Relaxed structures from a DFT study of interstitial Cu at the I1 stacking fault on (0001) in ZnO (P63mc)

They can include metastable forms and reference structures, such as a clean host or a free molecule. Learned potentials proposed many of the starting structures, and made any amorphous part.

A guest at one site (CuO108Zn108, charge +1), relaxed in r2SCAN:
217
Lattice="9.7068 -5.6042 0 0 11.2085 0 -1.6178 0.934 23.4646" pbc="T T T"
Zn 3.237 -0.003 0.007
O 8.09 -2.812 1.947
O 8.087 2.792 1.949
O 4.857 -2.802 1.974
O 3.236 -0.009 1.995
O 6.465 -0.012 1.976
O 1.63 2.789 1.98
O 4.842 2.789 1.976
O 0.004 5.592 1.953
O 3.236 5.591 1.954
O 6.467 5.593 1.954
O 1.615 8.406 1.975
O 0.006 11.197 1.979
Zn 4.853 -0.942 2.605
Zn 8.095 -0.948 2.559
Zn -0.002 1.866 2.563
Zn 3.236 1.855 2.616
Zn 6.473 1.865 2.563
Zn 1.619 4.664 2.574
Zn 4.852 4.663 2.573
Zn 8.082 4.657 2.56
Zn -0.008 7.459 2.559
Zn 3.236 7.457 2.551
Zn 6.48 7.459 2.561
Zn 1.619 10.267 2.605
O 8.1 -0.954 4.539
O -0.005 1.871 4.546
O 6.476 1.871 4.546
O 8.078 4.65 4.539
O -0.016 7.449 4.541
O 3.236 7.441 4.532
O 6.488 7.449 4.542
O 4.852 -0.946 4.611
O 3.236 1.838 4.621
O 1.62 4.66 4.557
O 4.852 4.659 4.556
O 1.62 10.262 4.612
Zn 6.507 0.006 5.125
Zn 1.613 8.353 5.124
Zn 4.858 8.353 5.125
Zn -0.035 11.215 5.124
Zn 8.084 -2.809 5.177
Zn 3.236 -0.026 5.218
Zn 1.6 2.801 5.165
Zn 4.871 2.801 5.165
Zn 8.095 2.795 5.176
Zn -0.001 5.588 5.17
Zn 3.236 5.585 5.177
Zn 6.472 5.587 5.17
O 6.538 0.025 7.11
O 1.612 8.323 7.108
O 4.859 8.323 7.108
O -0.067 11.233 7.11
O 8.073 -2.803 7.159
O 1.596 2.798 7.158
O 4.876 2.798 7.159
O 8.105 2.801 7.159
O 0.004 5.582 7.151
O 3.236 5.578 7.159
O 6.467 5.582 7.151
O 3.236 -0.055 7.314
Zn 5.023 -1.037 7.6
Zn 1.448 10.171 7.6
Zn 3.236 1.923 7.675
Zn 8.113 -0.947 7.803
Zn -0.023 1.868 7.785
Zn 6.494 1.868 7.785
Zn 1.616 4.672 7.786
Zn 4.855 4.672 7.787
Zn 8.066 4.657 7.803
Zn -0.013 7.434 7.789
Zn 3.236 7.443 7.781
Zn 6.485 7.434 7.789
Zn 3.236 -0.301 9.463
O 4.978 -1.028 9.62
O 1.494 10.181 9.619
O 3.236 1.95 9.712
O 8.086 -0.936 9.777
O -0.012 1.865 9.764
O 6.483 1.864 9.764
O 1.613 4.699 9.767
O 4.858 4.699 9.767
O 8.092 4.668 9.777
O -0.015 7.455 9.763
O 3.236 7.486 9.759
O 6.486 7.455 9.763
Zn 8.075 -2.799 10.415
Zn 0.008 0.004 10.413
Zn 6.463 0.004 10.414
Zn 8.103 2.805 10.415
Zn 1.527 2.869 10.407
Zn 4.944 2.869 10.407
Zn -0.018 5.607 10.419
Zn 3.236 5.618 10.412
Zn 6.489 5.606 10.419
Zn 1.598 8.368 10.409
Zn 4.873 8.368 10.41
Cu 3.236 1.043 11.307
O 4.852 -2.782 12.379
O 8.09 -2.791 12.393
O 6.489 0.007 12.39
O 1.609 2.82 12.405
O 4.863 2.82 12.405
O 8.088 2.813 12.393
O 0.009 5.62 12.393
O 3.236 5.62 12.388
O 6.462 5.62 12.393
O 1.619 8.427 12.379
O -0.018 11.215 12.389
O 3.236 0.058 12.813
Zn 8.069 -4.656 13.039
Zn 6.473 -1.862 13.043
Zn 8.109 0.949 13.04
Zn 1.622 6.556 13.037
Zn 4.849 6.556 13.037
Zn -0.001 9.347 13.043
Zn -0.017 3.765 13.051
Zn 3.236 3.764 13.056
Zn 6.488 3.765 13.052
Zn 3.236 9.322 13.057
Zn 1.476 0.978 13.187
Zn 4.996 0.978 13.188
O 8.084 -4.659 15.008
O 6.474 -1.856 15.011
O 8.093 0.946 15.009
O -0.003 3.755 15.016
O 3.236 3.753 15.02
O 6.474 3.755 15.017
O 1.618 6.554 15.004
O 4.853 6.554 15.005
O 3.236 9.336 15.034
O -0.003 9.352 15.011
O 1.575 0.966 15.119
O 4.896 0.966 15.12
Zn 3.235 0.012 15.631
Zn 4.858 -2.79 15.662
Zn 8.091 -2.794 15.655
Zn 6.508 -0.007 15.699
Zn 1.615 2.848 15.692
Zn 4.857 2.848 15.693
Zn 8.087 2.811 15.656
Zn 0.005 5.623 15.655
Zn 3.235 5.628 15.653
Zn 6.466 5.623 15.655
Zn 1.613 8.418 15.662
Zn -0.037 11.202 15.698
O 4.857 -2.795 17.631
O 8.09 -2.795 17.624
O 3.235 0.009 17.617
O 8.089 2.81 17.625
O 0.002 5.614 17.624
O 3.235 5.616 17.621
O 6.471 5.615 17.624
O 1.615 8.413 17.63
O 6.482 0.002 17.659
O 1.617 2.822 17.653
O 4.854 2.823 17.655
O -0.011 11.211 17.657
Zn 8.082 -4.658 18.272
Zn 3.235 -1.854 18.251
Zn 6.473 -1.869 18.273
Zn 1.621 0.941 18.252
Zn 4.849 0.941 18.251
Zn 8.098 0.947 18.27
Zn -0.008 3.749 18.267
Zn 3.235 3.755 18.276
Zn 6.479 3.75 18.269
Zn 1.619 6.547 18.261
Zn 4.852 6.546 18.259
Zn 0 9.341 18.273
O 8.089 -4.666 20.241
O 3.234 -1.863 20.227
O 6.474 -1.869 20.243
O 1.618 0.936 20.229
O 4.85 0.936 20.228
O 8.092 0.938 20.24
O -0.001 3.738 20.238
O 3.233 3.74 20.245
O 6.473 3.74 20.241
O 1.619 6.543 20.234
O 4.853 6.54 20.231
O 0.001 9.343 20.242
Zn 6.468 0.005 20.85
Zn 4.848 -2.799 20.852
Zn 8.092 -2.8 20.868
Zn 0.004 0.005 20.86
Zn 3.233 0.004 20.857
Zn 1.616 2.8 20.861
Zn 4.852 2.801 20.856
Zn 8.091 2.806 20.862
Zn 0.003 5.605 20.859
Zn 3.235 5.608 20.859
Zn 6.471 5.61 20.86
Zn 1.621 8.411 20.86
O 8.095 -2.807 22.844
O 0.005 0 22.84
O 3.231 0 22.837
O 6.466 0.001 22.829
O 1.617 2.793 22.839
O 4.849 2.797 22.835
O 8.094 2.8 22.837
O 0.001 5.595 22.833
O 3.236 5.596 22.834
O 6.475 5.605 22.835
O 1.619 8.406 22.839
O 4.848 8.404 22.829
Zn 6.47 -1.87 23.433
Zn 8.09 0.928 23.438
Zn 6.47 3.733 23.436
Zn 1.618 6.533 23.441
Zn 4.852 6.536 23.441
Zn 3.237 -1.866 23.454
Zn 4.85 0.93 23.455
Zn 0.007 3.731 23.461
Zn 3.231 3.73 23.456
Zn 0.001 9.342 23.455
Zn -1.613 12.137 23.459

A guest at one site (CuO108Zn108, charge +1), relaxed in r2SCAN:
217
Lattice="9.7068 -5.6042 0 0 11.2085 0 -1.6178 0.934 23.4646" pbc="T T T"
Zn 1.618 2.802 -0.001
O 4.856 -2.804 1.966
O 8.089 -2.805 1.972
O -0.003 0.001 1.969
O 3.233 -0.001 1.972
O 6.471 0 1.962
O 1.617 2.802 1.98
O 4.852 2.799 1.971
O 8.088 2.806 1.967
O -0.002 5.603 1.974
O 3.232 5.605 1.971
O 6.474 5.606 1.969
O 1.617 8.407 1.964
Zn 6.471 -3.737 2.589
Zn 4.856 -0.936 2.575
Zn 8.084 -0.937 2.581
Zn -0.004 1.866 2.59
Zn 3.236 1.866 2.588
Zn 6.474 1.865 2.579
Zn 1.616 4.672 2.589
Zn 4.855 4.671 2.572
Zn 8.089 4.671 2.589
Zn -0.001 7.476 2.576
Zn 3.235 7.477 2.578
Zn 1.612 10.273 2.581
O 4.859 -0.938 4.555
O 8.078 -0.942 4.563
O -0.006 1.865 4.575
O 3.238 1.863 4.577
O 6.479 1.862 4.559
O 1.615 4.675 4.577
O 4.858 4.673 4.552
O 8.088 4.671 4.57
O -0.001 7.479 4.556
O 3.234 7.482 4.559
O 6.471 7.471 4.571
O 1.606 10.269 4.563
Zn 3.234 -0.022 5.148
Zn -0.02 5.614 5.148
Zn 4.853 -2.8 5.177
Zn 8.084 -2.803 5.188
Zn 6.466 -0.002 5.182
Zn 1.614 2.8 5.161
Zn 4.868 2.808 5.153
Zn 8.09 2.801 5.177
Zn 3.248 5.615 5.153
Zn 6.47 5.604 5.177
Zn 1.614 8.403 5.181
Zn -0.003 11.205 5.188
O 3.231 -0.045 7.136
O 4.875 2.811 7.139
O -0.042 5.623 7.136
O 3.254 5.619 7.139
O 4.853 -2.801 7.159
O 8.086 -2.804 7.179
O 6.459 -0.001 7.167
O 1.622 2.804 7.163
O 8.09 2.801 7.159
O 6.467 5.602 7.162
O 1.611 8.397 7.167
O -0.003 11.207 7.179
Zn 3.277 1.815 7.656
Zn 1.593 4.733 7.655
Zn 4.854 -0.944 7.79
Zn 8.074 -0.933 7.778
Zn 0.005 1.871 7.765
Zn 6.479 1.867 7.776
Zn 4.854 4.671 7.776
Zn 8.077 4.664 7.768
Zn -0.008 7.478 7.79
Zn 3.238 7.48 7.776
Zn 6.46 7.466 7.768
Zn 1.611 10.261 7.778
O 3.438 1.768 9.687
Cu 2.572 3.353 9.686
O 1.633 4.896 9.686
O 1.613 -0.929 9.771
O 4.861 -0.928 9.775
O 8.091 -0.94 9.771
O -0.219 1.742 9.756
O 6.526 1.84 9.76
O 8.03 4.617 9.756
O 4.844 4.665 9.774
O 6.396 7.448 9.756
O 0.008 7.476 9.775
O 3.239 7.534 9.76
Zn 4.837 -2.772 10.421
Zn 7.922 -2.775 10.395
Zn 3.234 -0.039 10.424
Zn 6.468 -0.005 10.41
Zn 8.107 2.773 10.421
Zn -0.035 5.623 10.423
Zn 6.464 5.6 10.408
Zn 1.612 8.406 10.41
Zn -0.06 11.051 10.396
Zn 4.995 2.796 10.454
Zn 3.301 5.73 10.454
Zn 0.951 2.417 10.977
O 4.869 -2.803 12.4
O 8.117 -2.793 12.38
O 0.022 0.02 12.38
O 3.243 -0.004 12.401
O 6.481 0.001 12.393
O 4.866 2.802 12.411
O 8.096 2.816 12.4
O 0.001 5.613 12.401
O 3.241 5.616 12.411
O 6.484 5.612 12.391
O 1.623 8.415 12.393
O 1.563 2.77 12.661
Zn 8.096 -4.666 13.044
Zn 6.475 -1.862 13.045
Zn 4.866 0.928 13.049
Zn 8.083 0.955 13.044
Zn 3.26 3.751 13.038
Zn 1.618 6.553 13.049
Zn 0.007 9.341 13.046
Zn 3.25 9.325 13.045
Zn 6.485 3.752 13.053
Zn 4.874 6.543 13.053
Zn 1.651 0.812 13.183
Zn -0.09 3.826 13.183
O 8.094 -4.667 15.009
O 3.242 -1.868 15.011
O 6.477 -1.869 15.009
O 4.858 0.932 15.014
O 8.092 0.939 15.011
O 3.239 3.739 15.01
O 6.474 3.74 15.015
O 1.618 6.544 15.014
O 4.858 6.539 15.015
O 0.002 9.347 15.009
O 1.624 0.91 15.107
O -0.018 3.754 15.106
Zn 4.858 -2.803 15.657
Zn 8.069 -2.815 15.695
Zn 3.268 -0.017 15.697
Zn 6.479 0 15.657
Zn 1.627 2.808 15.666
Zn 4.855 2.803 15.655
Zn 8.09 2.806 15.657
Zn 0.001 5.641 15.697
Zn 3.237 5.606 15.654
Zn 6.473 5.606 15.659
Zn 1.622 8.413 15.657
Zn -0.021 11.198 15.695
O 4.856 -2.801 17.622
O 6.475 0.001 17.623
O 1.621 2.805 17.635
O 4.856 2.803 17.622
O 8.091 2.803 17.622
O 3.237 5.606 17.621
O 6.474 5.606 17.623
O 1.62 8.409 17.623
O 8.084 -2.805 17.651
O 3.245 -0.003 17.653
O 0.002 5.615 17.653
O -0.006 11.205 17.652
Zn 6.466 -1.863 18.272
Zn 1.62 0.936 18.265
Zn 4.863 0.94 18.27
Zn 8.084 0.94 18.273
Zn 0.002 3.738 18.266
Zn 3.239 3.739 18.263
Zn 6.473 3.738 18.259
Zn 1.627 6.543 18.271
Zn 4.855 6.539 18.259
Zn 8.084 6.536 18.283
Zn 0.002 9.333 18.272
Zn 3.238 9.333 18.272
O 8.088 -4.67 20.247
O 6.47 -1.866 20.238
O 1.619 0.935 20.235
O 4.857 0.936 20.237
O 8.088 0.936 20.239
O 0.001 3.737 20.236
O 3.237 3.738 20.233
O 6.472 3.737 20.228
O 1.621 6.539 20.238
O 4.853 6.538 20.228
O 0.001 9.338 20.239
O 3.237 9.338 20.238
Zn 8.091 -2.799 20.866
Zn 0.003 0 20.864
Zn 3.237 0.001 20.86
Zn 6.472 0 20.869
Zn 1.618 2.804 20.863
Zn 4.854 2.805 20.861
Zn 8.087 2.804 20.866
Zn 0.001 5.605 20.863
Zn 3.238 5.604 20.865
Zn 6.468 5.603 20.863
Zn 1.619 8.406 20.867
Zn 4.855 8.404 20.864
O 4.855 -2.803 22.835
O 8.091 -2.8 22.839
O 0 0.001 22.836
O 3.234 0.001 22.833
O 6.472 -0.001 22.84
O 1.617 2.803 22.837
O 4.853 2.804 22.833
O 8.087 2.801 22.837
O 0 5.603 22.838
O 3.236 5.604 22.838
O 6.471 5.605 22.835
O 1.619 8.406 22.838
Zn 8.088 -4.669 23.456
Zn 3.238 -1.868 23.454
Zn 6.472 -1.869 23.46
Zn 1.618 0.935 23.458
Zn 4.853 0.935 23.451
Zn 3.235 3.735 23.457
Zn 6.47 3.738 23.456
Zn -1.617 6.538 23.46
Zn 1.617 6.538 23.458
Zn 4.855 6.539 23.458
Zn 0 9.341 23.453

A guest at one site (CuO108Zn108, charge +1), relaxed in r2SCAN:
217
Lattice="9.7068 -5.6042 0 0 11.2085 0 -1.6178 0.934 23.4646" pbc="T T T"
Zn 1.634 2.793 0.003
O 8.108 -2.808 1.947
O 6.509 -0.022 1.918
O 8.13 2.802 1.932
O 0.015 5.591 1.947
O 3.24 5.607 1.934
O 6.505 5.601 1.931
O 1.638 8.378 1.931
O 4.874 8.371 1.932
O 0 11.203 1.934
O 3.255 -0.016 2
O 1.654 2.781 2.008
O 4.877 2.793 2
Zn 4.91 -0.973 2.508
Zn 6.533 1.838 2.508
Zn 4.872 4.706 2.508
Zn 1.596 10.241 2.508
Zn 6.497 -3.748 2.565
Zn 8.114 -0.949 2.575
Zn 0 1.849 2.555
Zn 3.27 1.848 2.593
Zn 1.635 4.679 2.555
Zn 8.102 4.658 2.572
Zn 0.023 7.456 2.565
Zn 3.253 7.467 2.572
O 6.509 -3.745 4.545
O 4.939 -0.992 4.491
O 0.005 1.844 4.545
O 6.564 1.823 4.491
O 1.642 4.678 4.545
O 4.871 4.75 4.494
O 0.027 7.444 4.545
O 1.557 10.219 4.494
O 8.121 -0.952 4.556
O 8.092 4.651 4.554
O 3.254 7.479 4.554
O 3.308 1.826 4.682
Zn 3.245 -0.229 4.958
Zn 5.056 2.909 4.958
Zn 1.593 2.817 5.059
Zn 8.104 -2.808 5.188
Zn 6.505 -0.019 5.176
Zn 8.143 2.788 5.183
Zn 0.013 5.594 5.188
Zn 3.248 5.617 5.186
Zn 6.505 5.618 5.194
Zn 1.623 8.371 5.194
Zn 4.892 8.367 5.183
Zn -0.004 11.192 5.186
Zn 3.583 1.667 6.774
O 3.268 -0.182 6.982
O 5.028 2.865 6.982
O 1.58 2.824 7.079
O 8.078 -2.794 7.169
O 0.008 0.005 7.165
O 6.456 0.009 7.155
O 8.126 2.805 7.156
O -0.012 5.609 7.169
O 3.235 5.594 7.165
O 6.48 5.597 7.166
O 1.628 8.402 7.166
O 4.869 8.372 7.156
Zn 4.879 -0.985 7.808
Zn 1.628 -0.929 7.794
Zn 8.076 -0.927 7.807
Zn -0.065 1.848 7.82
Zn 6.528 1.871 7.808
Zn 1.602 4.736 7.82
Zn 4.854 4.659 7.794
Zn 8.094 4.663 7.801
Zn 0.018 7.479 7.812
Zn 3.244 7.472 7.801
Zn 6.474 7.453 7.812
Cu 2.437 2.329 8.612
O 1.61 -0.922 9.764
O 4.822 -0.925 9.771
O 8.051 -0.912 9.778
O -0.039 1.903 9.815
O 6.448 1.891 9.771
O 1.568 4.687 9.815
O 4.839 4.671 9.764
O 8.083 4.689 9.774
O -0.02 7.493 9.782
O 3.217 7.469 9.774
O 6.443 7.48 9.782
O 3.172 1.905 10.184
Zn 8.028 -2.772 10.439
Zn -0.006 0.011 10.424
Zn 6.433 0.022 10.423
Zn 8.073 2.826 10.424
Zn -0.057 5.642 10.439
Zn 3.223 5.604 10.424
Zn 6.459 5.611 10.417
Zn 1.606 8.413 10.417
Zn 4.825 8.408 10.424
Zn 3.215 -0.036 10.484
Zn 4.874 2.838 10.484
Zn 1.42 2.916 10.707
O 8.061 -2.782 12.412
O -0.005 0.014 12.399
O 6.445 0.015 12.396
O 8.079 2.819 12.397
O -0.032 5.618 12.412
O 3.221 5.602 12.399
O 6.465 5.617 12.393
O 1.603 8.406 12.393
O 4.834 8.407 12.397
O 3.22 -0.019 12.458
O 4.862 2.825 12.458
O 1.559 2.836 12.6
Zn 8.081 -4.656 13.038
Zn 6.435 -1.851 13.045
Zn 8.057 0.957 13.045
Zn 1.602 6.539 13.038
Zn 4.842 6.539 13.037
Zn -0.006 9.349 13.037
Zn 1.608 0.918 13.09
Zn 4.831 0.947 13.06
Zn -0.089 3.788 13.135
Zn 3.245 3.752 13.09
Zn 6.48 3.762 13.065
Zn 3.218 9.319 13.065
O 8.08 -4.664 15.01
O 6.457 -1.862 15.015
O 4.845 0.939 15.03
O 8.076 0.943 15.015
O 6.469 3.747 15.032
O 1.607 6.542 15.01
O 4.844 6.541 15.008
O -0.007 9.346 15.008
O 3.225 9.337 15.032
O 1.608 0.932 15.054
O 3.232 3.745 15.053
O -0.03 3.753 15.083
Zn 8.06 -2.806 15.67
Zn 3.232 -0.002 15.661
Zn 6.463 0.004 15.654
Zn 1.606 2.809 15.657
Zn 4.853 2.806 15.661
Zn 8.086 2.809 15.651
Zn -0.012 5.631 15.67
Zn 3.226 5.618 15.658
Zn 6.462 5.616 15.652
Zn 1.603 8.408 15.652
Zn 4.845 8.405 15.651
Zn -0.017 11.21 15.658
O 8.084 -2.804 17.638
O 3.234 0.001 17.633
O 6.469 0.001 17.626
O 1.615 2.803 17.633
O 4.852 2.803 17.633
O 8.09 2.803 17.623
O -0.001 5.61 17.638
O 3.233 5.607 17.629
O 6.471 5.609 17.625
O 1.614 8.404 17.625
O 4.853 8.405 17.623
O -0.004 11.209 17.629
Zn 6.467 -1.866 18.25
Zn 8.085 0.937 18.25
Zn 6.471 3.738 18.243
Zn 4.851 6.538 18.249
Zn -0.001 9.342 18.249
Zn 3.234 9.34 18.243
Zn 8.089 -4.67 18.258
Zn 1.615 0.937 18.252
Zn 4.851 0.936 18.254
Zn -0.001 3.737 18.251
Zn 3.232 3.737 18.252
Zn 1.618 6.539 18.258
O 8.099 -4.671 20.234
O 3.243 -1.869 20.22
O 6.481 -1.874 20.224
O 1.623 0.935 20.232
O 4.857 0.932 20.232
O 8.099 0.928 20.224
O 0.011 3.73 20.231
O 3.237 3.731 20.232
O 6.475 3.73 20.22
O 1.623 6.53 20.234
O 4.854 6.533 20.224
O 0.005 9.342 20.224
Zn 4.86 -2.805 20.831
Zn 8.099 -2.802 20.849
Zn 3.237 -0.003 20.844
Zn 6.48 -0.005 20.831
Zn 4.857 2.802 20.844
Zn 8.095 2.797 20.831
Zn 0.005 5.595 20.849
Zn 6.476 5.6 20.827
Zn 1.624 8.404 20.827
Zn 0.009 -0.002 20.85
Zn 1.623 2.799 20.861
Zn 3.241 5.597 20.85
O 4.872 -2.807 22.809
O 8.111 -2.801 22.832
O 0.018 -0.005 22.835
O 3.241 -0.008 22.829
O 6.49 -0.011 22.808
O 4.863 2.802 22.829
O 8.103 2.788 22.809
O 0.01 5.585 22.832
O 3.249 5.592 22.835
O 6.486 5.597 22.804
O 1.632 8.397 22.804
O 1.633 2.793 22.851
Zn 6.484 -1.872 23.43
Zn 4.874 0.922 23.402
Zn 6.495 3.734 23.417
Zn -1.608 6.53 23.43
Zn 1.625 6.536 23.417
Zn 4.876 6.535 23.416
Zn 0.014 9.323 23.416
Zn 3.25 9.321 23.417
Zn -1.612 12.137 23.417
Zn 1.631 0.925 23.457
Zn 3.25 3.729 23.457

A guest at one site (CuO108Zn108, charge +1), relaxed in r2SCAN:
217
Lattice="9.7068 -5.6042 0 0 11.2085 0 -1.6178 0.934 23.4646" pbc="T T T"
Zn 3.22 -0.066 0.001
Zn 1.553 2.823 0.001
Cu 4.055 2.342 0.804
O 6.45 -0.003 1.948
O 3.222 5.589 1.947
O 8.057 -2.809 1.964
O 3.185 -0.019 1.994
O 1.575 2.769 1.994
O 8.064 2.782 1.952
O -0.012 5.586 1.96
O 6.44 5.594 1.951
O 1.595 8.384 1.964
O 4.83 8.407 1.96
O -0.036 11.189 1.965
O 4.787 2.765 2.38
Zn 4.835 -0.937 2.613
Zn 8.069 -0.941 2.601
Zn -0.064 1.844 2.621
Zn 8.052 4.65 2.607
Zn 1.605 4.657 2.612
Zn -0.02 7.451 2.605
Zn 3.219 7.46 2.601
Zn 6.442 7.468 2.605
Zn 1.564 10.233 2.621
Zn 6.493 1.832 2.662
Zn 4.832 4.709 2.661
Zn 3.026 1.748 2.887
O 4.834 -0.943 4.583
O 8.069 -0.944 4.571
O 6.475 1.848 4.631
O -0.025 1.857 4.589
O 1.6 4.66 4.582
O 4.836 4.686 4.63
O 8.07 4.66 4.576
O -0.018 7.463 4.573
O 3.216 7.461 4.571
O 6.453 7.463 4.573
O 1.595 10.259 4.589
O 3.172 1.832 4.776
Zn 8.061 -2.807 5.221
Zn 6.455 -0.022 5.24
Zn 4.848 2.801 5.219
Zn 8.085 2.799 5.238
Zn -0.024 5.598 5.215
Zn 3.208 5.602 5.241
Zn 6.465 5.603 5.238
Zn 1.599 8.386 5.221
Zn 4.835 8.39 5.215
Zn -0.021 11.197 5.228
Zn 3.215 -0.074 5.295
Zn 1.543 2.824 5.295
O 8.075 -2.807 7.19
O 3.223 -0.025 7.248
O 6.46 -0.013 7.207
O 1.589 2.807 7.248
O 4.844 2.799 7.201
O 8.082 2.799 7.205
O -0.013 5.599 7.185
O 3.218 5.602 7.207
O 6.463 5.602 7.204
O 1.605 8.397 7.191
O 4.842 8.398 7.186
O -0.013 11.202 7.197
Zn 4.852 -0.952 7.848
Zn 8.083 -0.941 7.829
Zn -0.027 1.856 7.845
Zn 3.226 1.864 7.823
Zn 6.458 1.863 7.823
Zn 4.841 4.665 7.827
Zn 8.076 4.665 7.835
Zn -0.011 7.462 7.829
Zn 3.225 7.47 7.831
Zn 6.458 7.469 7.829
Zn 1.592 10.257 7.845
Zn 1.602 4.68 7.851
O 4.85 -0.941 9.815
O 8.086 -0.933 9.801
O -0.006 1.866 9.813
O 3.231 1.867 9.802
O 6.464 1.868 9.799
O 1.613 4.674 9.818
O 4.849 4.67 9.802
O 8.085 4.672 9.806
O -0.006 7.468 9.8
O 3.232 7.468 9.802
O 6.469 7.471 9.8
O 1.61 10.266 9.813
Zn 8.084 -2.8 10.427
Zn 3.23 0.001 10.424
Zn 6.467 0.002 10.424
Zn 1.617 2.801 10.429
Zn 4.847 2.802 10.428
Zn 8.082 2.801 10.42
Zn -0.006 5.603 10.437
Zn 3.235 5.602 10.436
Zn 6.465 5.603 10.428
Zn 1.612 8.397 10.429
Zn 4.85 8.399 10.43
Zn -0.004 11.207 10.433
O 4.859 -2.805 12.41
O 8.097 -2.794 12.407
O 0.009 0.006 12.411
O 3.238 0.008 12.41
O 6.47 0.006 12.406
O 1.627 2.808 12.414
O 4.853 2.808 12.413
O 8.09 2.809 12.402
O 0.006 5.605 12.417
O 3.24 5.603 12.419
O 6.473 5.607 12.413
O 1.621 8.401 12.409
Zn 8.095 -4.664 13.014
Zn 3.239 -1.864 13.008
Zn 6.476 -1.863 13.014
Zn 1.623 0.943 13.033
Zn 4.855 0.941 13.029
Zn 8.091 0.939 13.011
Zn 0.009 3.735 13.033
Zn 3.24 3.738 13.047
Zn 6.473 3.737 13.027
Zn 1.625 6.537 13.036
Zn 4.855 6.539 13.033
Zn 0.004 9.344 13.014
O 8.105 -4.659 14.991
O 3.247 -1.859 14.986
O 6.488 -1.862 14.992
O 4.864 0.947 15.015
O 8.101 0.942 14.987
O 1.627 0.954 15.016
O 0.02 3.735 15.016
O 3.249 3.744 15.036
O 6.479 3.736 15.012
O 1.633 6.543 15.02
O 4.857 6.546 15.017
O 0.012 9.353 14.992
Zn 4.865 -2.782 15.6
Zn 8.099 -2.798 15.613
Zn 0.008 0.008 15.612
Zn 3.241 0.002 15.6
Zn 6.49 0.004 15.599
Zn 4.866 2.808 15.641
Zn 8.11 2.805 15.6
Zn 0.002 5.609 15.601
Zn 3.247 5.612 15.643
Zn 6.491 5.615 15.588
Zn 1.63 8.424 15.599
Zn 1.632 2.811 15.653
O 4.872 -2.767 17.58
O 8.106 -2.796 17.595
O 0.013 0.013 17.594
O 3.239 -0.003 17.582
O 6.503 0.003 17.578
O 4.875 2.811 17.648
O 8.128 2.802 17.581
O -0.002 5.61 17.583
O 6.507 5.626 17.568
O 1.636 8.434 17.579
O 1.651 2.822 17.657
O 3.253 5.62 17.65
Zn 8.113 -4.656 18.222
Zn 3.251 -1.864 18.219
Zn 6.495 -1.856 18.213
Zn 1.633 0.924 18.203
Zn 4.87 0.898 18.157
Zn 8.099 0.947 18.22
Zn -0.002 3.755 18.203
Zn 3.268 3.755 18.241
Zn 6.531 3.765 18.157
Zn 1.594 6.572 18.157
Zn 4.908 6.577 18.156
Zn 0.021 9.356 18.213
O 4.869 0.854 20.143
O 6.562 3.781 20.14
O 1.556 6.594 20.143
O 4.937 6.596 20.14
O 8.119 -4.652 20.204
O 3.251 -1.876 20.202
O 6.506 -1.859 20.193
O 1.639 0.926 20.194
O 8.089 0.953 20.202
O 0.003 3.76 20.194
O 0.024 9.368 20.193
O 3.305 3.777 20.33
Zn 5.054 2.696 20.608
Zn 3.243 5.832 20.607
Zn 1.59 2.787 20.706
Zn 4.89 -2.763 20.831
Zn 8.101 -2.796 20.836
Zn 0.01 0.009 20.836
Zn 3.246 -0.013 20.834
Zn 6.503 -0.013 20.843
Zn 8.141 2.815 20.831
Zn -0.007 5.621 20.834
Zn 6.504 5.624 20.823
Zn 1.621 8.442 20.842
Zn 3.573 3.932 22.422
O 5.023 2.74 22.632
O 3.266 5.784 22.631
O 1.585 2.784 22.729
O 4.867 -2.768 22.804
O 8.078 -2.81 22.817
O 3.234 0.008 22.812
O 6.478 0.007 22.815
O 8.124 2.799 22.804
O 0.005 5.601 22.812
O 6.457 5.597 22.802
O 1.627 8.41 22.815
O -0.013 11.204 22.817
Zn 4.852 0.945 23.442
Zn 1.625 6.533 23.442
Zn 3.242 -1.868 23.452
Zn 6.472 -1.849 23.459
Zn 6.525 3.735 23.453
Zn -1.615 6.546 23.452
Zn 8.076 6.532 23.458
Zn 4.878 6.587 23.453
Zn 0.016 9.333 23.459
